Relaxed point defects in NiPdSi2 (P21/m)

Each is one defect in a periodic cell, named by the atoms that it adds and removes. Nearby atoms may have rearranged, and its site needn't be the most stable one. Unless it was free, the lattice is the bulk crystal's, which may come from another functional.

Ti in place of one Pd atom (Ni16Pd15Si32Ti), relaxed in r2SCAN:
64
Lattice="-5.3067 6.8196 -5.8657 -5.3067 -6.8196 -5.8657 -5.4111 -6.8196 5.8544" pbc="T T T"
Si -9.027 -0.759 -9.211
Si -12.22 -2.511 -8.365
Ni -10.682 -4.255 -7.697
Ni -10.678 -0.854 -7.658
Pd -13.353 -4.193 -7.067
Pd -8.005 -4.268 -7.024
Pd -7.993 -0.864 -6.958
Pd -7.993 2.568 -6.958
Si -15.189 -5.967 -6.41
Si -9.822 -5.967 -6.354
Si -9.805 -2.555 -6.323
Si -9.804 0.852 -6.318
Si -6.165 -4.26 -5.43
Si -11.467 -4.166 -5.428
Si -6.155 -0.859 -5.365
Si -6.155 2.564 -5.365
Ti -13.232 -5.967 -4.869
Pd -8 -5.967 -4.715
Pd -7.971 -2.593 -4.719
Pd -7.975 0.852 -4.694
Ni -10.673 -5.967 -4.122
Ni -5.291 -5.967 -4.123
Ni -5.276 -2.584 -4.044
Ni -10.637 -2.501 -4.03
Ni -5.276 0.852 -4.03
Ni -5.276 4.289 -4.044
Si -9.14 -7.664 -3.388
Si -9.14 -4.271 -3.388
Si -9.08 -0.861 -3.398
Si -3.733 -0.895 -3.407
Si -3.733 2.599 -3.407
Si -3.72 -4.355 -3.346
Si -12.287 -9.37 -2.474
Si -12.357 -5.967 -2.513
Si -6.906 -5.967 -2.484
Si -12.287 -2.564 -2.474
Si -6.913 -2.604 -2.5
Si -6.933 0.852 -2.448
Ni -10.758 -11.089 -1.86
Ni -10.758 -0.846 -1.86
Ni -10.76 -7.657 -1.791
Ni -10.76 -4.278 -1.791
Ni -5.371 -4.26 -1.792
Ni -5.376 -0.86 -1.831
Pd -8.047 -0.922 -1.201
Pd -2.698 -0.847 -1.158
Pd -8.047 -7.67 -1.144
Pd -8.047 -4.265 -1.144
Si -9.869 -9.389 -0.476
Si -9.869 -5.967 -0.459
Si -4.499 -2.56 -0.458
Si -9.869 -2.545 -0.476
Si -6.161 -0.948 0.438
Si -0.859 -0.855 0.435
Si -6.235 -7.666 0.474
Si -6.235 -4.268 0.474
Pd -8.039 -5.967 1.146
Pd -2.664 -2.522 1.147
Pd -8.034 -9.468 1.155
Pd -8.034 -2.467 1.155
Ni -5.345 -5.967 1.821
Ni -5.331 -2.614 1.835
Si -3.773 -4.254 2.468
Si -6.995 -5.967 3.375
